Relaxed structures from a DFT study of Zr on Rh's site at the coherent twin boundary on (111) in Rh (Fm-3m)

They can include metastable forms and reference structures, such as a clean host or a free molecule. Learned potentials proposed many of the starting structures, and made any amorphous part.

A guest at one site (Rh191Zr), relaxed in r2SCAN:
192
Lattice="8.0634 -4.6554 0 0 9.3109 0 0 0 35.1183" pbc="T T T"
Rh 4.032 -2.328 -0.002
Rh 6.709 -2.309 -0.002
Zr 0 0 -0.002
Rh 2.71 0 -0.002
Rh 5.376 0 -0.002
Rh 1.355 2.347 -0.002
Rh 4.032 2.328 -0.002
Rh 6.709 2.309 -0.002
Rh 0 4.655 -0.002
Rh 2.688 4.655 -0.002
Rh 5.354 4.655 -0.002
Rh 1.355 6.964 -0.002
Rh 5.382 -3.107 2.193
Rh 1.36 -0.785 2.228
Rh 4.035 -0.779 2.202
Rh 6.721 -0.771 2.202
Rh 2.681 1.548 2.193
Rh 0 1.57 2.228
Rh 5.371 1.55 2.202
Rh 1.343 3.884 2.202
Rh 4.028 3.876 2.202
Rh 6.704 3.87 2.228
Rh 0 6.215 2.193
Rh 2.693 6.206 2.202
Rh 6.72 -3.88 4.403
Rh 2.706 -1.563 4.431
Rh 5.382 -1.553 4.398
Rh 1.344 0.776 4.403
Rh 4.027 0.771 4.398
Rh 6.718 0.782 4.398
Rh 0 3.125 4.431
Rh 2.682 3.102 4.398
Rh 5.357 3.093 4.431
Rh 1.346 5.438 4.398
Rh 4.036 5.427 4.398
Rh 0 7.759 4.403
Rh 4.034 -2.329 6.589
Rh 6.719 -2.328 6.593
Rh 0 0 6.585
Rh 2.687 0.001 6.593
Rh 5.376 0 6.587
Rh 1.344 2.327 6.593
Rh 4.029 2.326 6.589
Rh 6.72 2.328 6.593
Rh 0 4.658 6.589
Rh 2.688 4.655 6.587
Rh 5.376 4.656 6.593
Rh 1.343 6.983 6.593
Rh 5.376 -3.104 8.784
Rh 1.344 -0.776 8.787
Rh 4.032 -0.776 8.789
Rh 6.72 -0.775 8.789
Rh 0 1.551 8.787
Rh 2.688 1.552 8.784
Rh 5.375 1.552 8.789
Rh 1.344 3.88 8.789
Rh 4.031 3.879 8.789
Rh 6.72 3.88 8.787
Rh 0 6.207 8.784
Rh 2.688 6.207 8.789
Rh 4.032 -2.328 10.985
Rh 6.72 -2.327 10.985
Rh 0 0 10.984
Rh 2.688 0 10.985
Rh 5.376 0 10.984
Rh 1.344 2.328 10.985
Rh 4.032 2.328 10.985
Rh 6.719 2.328 10.985
Rh 0 4.655 10.985
Rh 2.688 4.655 10.984
Rh 5.375 4.655 10.985
Rh 1.344 6.983 10.985
Rh 6.72 -3.88 13.17
Rh 2.688 -1.552 13.171
Rh 5.375 -1.552 13.17
Rh 1.344 0.776 13.17
Rh 4.032 0.776 13.17
Rh 6.72 0.776 13.17
Rh 0 3.104 13.171
Rh 2.688 3.104 13.17
Rh 5.376 3.104 13.171
Rh 1.344 5.431 13.17
Rh 4.031 5.431 13.17
Rh 0 7.759 13.17
Rh 5.376 -3.104 15.364
Rh 1.344 -0.776 15.364
Rh 4.032 -0.776 15.364
Rh 6.72 -0.776 15.364
Rh 0 1.552 15.364
Rh 2.688 1.552 15.364
Rh 5.375 1.552 15.364
Rh 1.344 3.88 15.364
Rh 4.032 3.879 15.364
Rh 6.72 3.88 15.364
Rh 0 6.208 15.364
Rh 2.688 6.207 15.364
Rh 4.032 -2.328 17.557
Rh 6.72 -2.328 17.557
Rh 0 0 17.557
Rh 2.688 0 17.557
Rh 5.376 0 17.557
Rh 1.344 2.328 17.557
Rh 4.032 2.328 17.557
Rh 6.72 2.328 17.557
Rh 0 4.655 17.557
Rh 2.688 4.655 17.557
Rh 5.376 4.655 17.557
Rh 1.344 6.983 17.557
Rh 2.688 -1.552 19.75
Rh 5.375 -1.552 19.75
Rh 4.032 0.776 19.75
Rh 6.72 0.776 19.75
Rh 0 3.103 19.75
Rh 2.688 3.103 19.75
Rh 5.376 3.104 19.75
Rh 1.344 5.431 19.75
Rh 4.032 5.432 19.75
Rh 6.72 -3.88 19.75
Rh 1.344 0.776 19.75
Rh 0 7.759 19.75
Rh 5.376 -3.104 21.943
Rh 1.344 -0.776 21.944
Rh 4.032 -0.776 21.944
Rh 6.72 -0.776 21.944
Rh 0 1.552 21.944
Rh 2.688 1.552 21.943
Rh 5.375 1.552 21.944
Rh 1.344 3.88 21.944
Rh 4.031 3.879 21.944
Rh 6.72 3.88 21.944
Rh 0 6.207 21.943
Rh 2.688 6.207 21.944
Rh 4.032 -2.328 24.129
Rh 6.719 -2.328 24.129
Rh 0 0 24.13
Rh 2.688 0 24.129
Rh 5.376 0 24.13
Rh 1.344 2.328 24.129
Rh 4.032 2.328 24.129
Rh 6.72 2.327 24.129
Rh 0 4.656 24.129
Rh 2.688 4.655 24.13
Rh 5.375 4.656 24.129
Rh 1.344 6.983 24.129
Rh 6.72 -3.88 26.327
Rh 2.688 -1.552 26.329
Rh 5.375 -1.552 26.325
Rh 1.344 0.776 26.327
Rh 4.032 0.776 26.325
Rh 6.72 0.775 26.325
Rh 0 3.104 26.329
Rh 2.688 3.104 26.325
Rh 5.376 3.104 26.329
Rh 1.344 5.431 26.325
Rh 4.031 5.432 26.325
Rh 0 7.759 26.327
Rh 4.029 -2.326 28.525
Rh 6.72 -2.328 28.521
Rh 0 0 28.529
Rh 2.687 -0.001 28.521
Rh 5.376 0 28.526
Rh 1.343 2.328 28.521
Rh 4.034 2.329 28.525
Rh 6.719 2.328 28.521
Rh 0 4.653 28.525
Rh 2.688 4.655 28.526
Rh 5.376 4.655 28.521
Rh 1.344 6.984 28.521
Rh 5.357 -3.093 30.683
Rh 1.344 -0.776 30.71
Rh 4.027 -0.771 30.716
Rh 6.718 -0.782 30.716
Rh 0 1.551 30.71
Rh 2.706 1.563 30.683
Rh 5.382 1.553 30.716
Rh 1.346 3.873 30.716
Rh 4.036 3.884 30.716
Rh 6.72 3.88 30.71
Rh 0 6.186 30.683
Rh 2.682 6.209 30.716
Rh 6.704 -3.87 32.885
Rh 5.371 -1.55 32.912
Rh 2.681 -1.548 32.921
Rh 1.36 0.785 32.885
Rh 4.035 0.779 32.912
Rh 6.721 0.771 32.912
Rh 0 3.096 32.921
Rh 2.693 3.105 32.912
Rh 5.382 3.107 32.921
Rh 1.343 5.426 32.912
Rh 4.028 5.435 32.912
Rh 0 7.741 32.885
